Relaxed point defects in Cd2Ge2AsP3 (C2)

Each is one defect in a periodic cell, named by the atoms that it adds and removes. Nearby atoms may have rearranged, and its site needn't be the most stable one. Unless it was free, the lattice is the bulk crystal's, which may come from another functional.

One interstitial Mg atom (As6Cd12Ge12MgP18, charge +2), loosely relaxed in r2SCAN:
49
Lattice="3.4772 -8.6948 5.157 3.4772 8.6948 5.157 -5.4028 0 10.3418" pbc="T T T"
P 1.138 -1.498 3.656
P 1.177 4.255 3.705
Cd -0.791 -0.031 4.503
As 3.458 -4.634 5.149
As 3.454 1.274 5.138
As 3.474 7.051 5.188
Cd 1.313 -2.907 5.726
Cd 1.492 2.848 5.922
P -0.431 1.34 6.639
Mg 3.845 -2.964 7.033
Ge 4.017 -5.999 7.136
Ge 4.001 0.032 7.137
Ge 3.99 5.702 7.124
P 2.121 -1.288 7.748
P 2.112 4.481 7.748
P 2.103 -7.143 7.763
Ge 0.236 -5.885 8.367
Ge 0.166 -0.095 8.387
Ge 0.234 5.701 8.377
P -1.564 -1.55 8.88
P 4.632 1.42 8.885
P -1.516 4.234 8.855
Cd -3.46 -0.015 9.668
Cd 2.681 2.897 9.652
Cd 2.643 -2.89 9.8
As 0.739 -4.579 10.342
As 0.776 1.212 10.327
As 0.761 7.01 10.341
Cd -1.171 -2.899 11.022
Cd 5 -0.006 10.993
Cd -1.163 2.866 10.995
P 3.099 -1.491 11.849
P -3.059 1.343 11.806
P 3.034 4.247 11.807
Ge 1.289 -5.9 12.293
Ge 1.297 -0.086 12.305
Ge 1.285 5.706 12.305
P -0.596 -7.128 12.925
P -0.575 -1.322 12.929
P -0.572 4.453 12.904
Ge -2.487 -5.889 13.454
Ge -2.454 -0.1 13.544
Ge -2.374 5.712 13.592
P 1.921 1.396 14.004
Cd 0.068 -2.947 14.755
Cd 0.022 2.896 14.827
Cd 2.369 0.034 16.106
P 0.374 4.299 16.947
P 0.403 -1.482 16.994

One interstitial Mg atom (As6Cd12Ge12MgP18), loosely relaxed in r2SCAN:
49
Lattice="3.4772 -8.6948 5.157 3.4772 8.6948 5.157 -5.4028 0 10.3418" pbc="T T T"
P 1.201 -1.521 3.693
Cd -0.77 -0.109 4.543
Cd 1.909 -2.861 5.749
Cd 1.511 2.894 5.84
P 0.092 -4.49 6.47
P -0.414 1.395 6.587
Ge 4.042 -0.028 7.13
Ge 4.024 5.718 7.121
Ge 3.913 -5.946 7.201
P 2.125 -7.308 7.727
P 2.121 -1.25 7.723
P 2.122 4.512 7.727
Ge 0.336 -5.943 8.247
Ge 0.196 -0.031 8.314
Ge 0.217 5.72 8.324
P -1.558 -1.528 8.728
P -1.541 4.264 8.812
P 4.662 1.396 8.857
P 4.158 -4.495 8.978
Cd 2.741 2.894 9.61
Cd 2.34 -2.86 9.697
Cd -3.467 0.148 9.947
As 0.526 -4.651 10.306
As 0.747 1.283 10.271
As 0.785 6.927 10.377
Cd 5.015 -0.101 10.909
Cd -1.3 -2.805 10.953
Cd -1.107 3.021 11.034
P 3.045 -1.519 11.752
P -3.015 1.514 11.969
Ge 1.279 -0.065 12.209
Ge 1.627 5.35 12.228
Ge 1.269 -5.905 12.254
P -0.578 -7.231 12.895
P -0.577 -1.305 12.895
P -0.584 4.664 12.892
Mg -0.58 7.201 12.892
Ge -2.423 -5.902 13.536
Ge -2.437 -0.067 13.581
Ge -2.788 5.354 13.559
P 1.858 1.525 13.816
Cd 0.149 -2.806 14.834
Cd -0.048 3.033 14.756
As -1.953 6.927 15.415
As -1.678 -4.65 15.486
As -1.902 1.289 15.514
Cd 2.293 0.157 15.841
P 0.387 4.269 16.979
P 0.396 -1.522 17.059

One interstitial Mg atom (As6Cd12Ge12MgP18, charge +1, atomic moments summing to 0.6 μB), relaxed in r2SCAN:
49
Lattice="3.4772 -8.6948 5.157 3.4772 8.6948 5.157 -5.4028 0 10.3418" pbc="T T T"
P 1.185 -1.522 3.679
Cd -0.751 -0.069 4.516
Cd 1.766 -2.877 5.761
Cd 1.532 2.87 5.853
P -0.071 -4.489 6.508
P -0.402 1.379 6.594
Ge 4.025 -0.051 7.132
Ge 4.028 5.706 7.119
Ge 3.938 -5.93 7.164
P 2.125 -7.248 7.728
P 2.122 -1.291 7.723
P 2.123 4.506 7.725
Ge 0.309 -5.93 8.284
Ge 0.217 -0.054 8.314
Ge 0.215 5.706 8.326
P -1.553 -1.536 8.763
P -1.545 4.256 8.819
P 4.318 -4.491 8.941
P 4.648 1.38 8.854
Cd 2.717 2.872 9.596
Cd 2.48 -2.876 9.685
Cd -3.442 0.162 9.927
As 0.622 -4.625 10.308
As 0.743 1.255 10.278
As 0.782 6.976 10.347
Cd 4.999 -0.065 10.937
Cd -1.254 -2.859 10.969
Cd -1.114 2.989 11.011
P 3.063 -1.521 11.768
P -3.013 1.499 11.955
Ge 1.279 -0.09 12.214
Ge 1.552 5.488 12.213
Ge 1.288 -5.914 12.258
P -0.58 -7.217 12.896
P -0.579 -1.324 12.896
P -0.581 4.616 12.894
Mg -0.58 7.247 12.891
Ge -2.447 -5.912 13.53
Ge -2.438 -0.088 13.572
Ge -2.714 5.49 13.575
P 1.857 1.5 13.83
Cd 0.099 -2.862 14.82
Cd -0.04 2.993 14.777
As -1.946 6.976 15.443
As -1.779 -4.625 15.483
As -1.9 1.257 15.509
Cd 2.28 0.167 15.86
P 0.391 -1.534 17.025
P 0.389 4.259 16.97
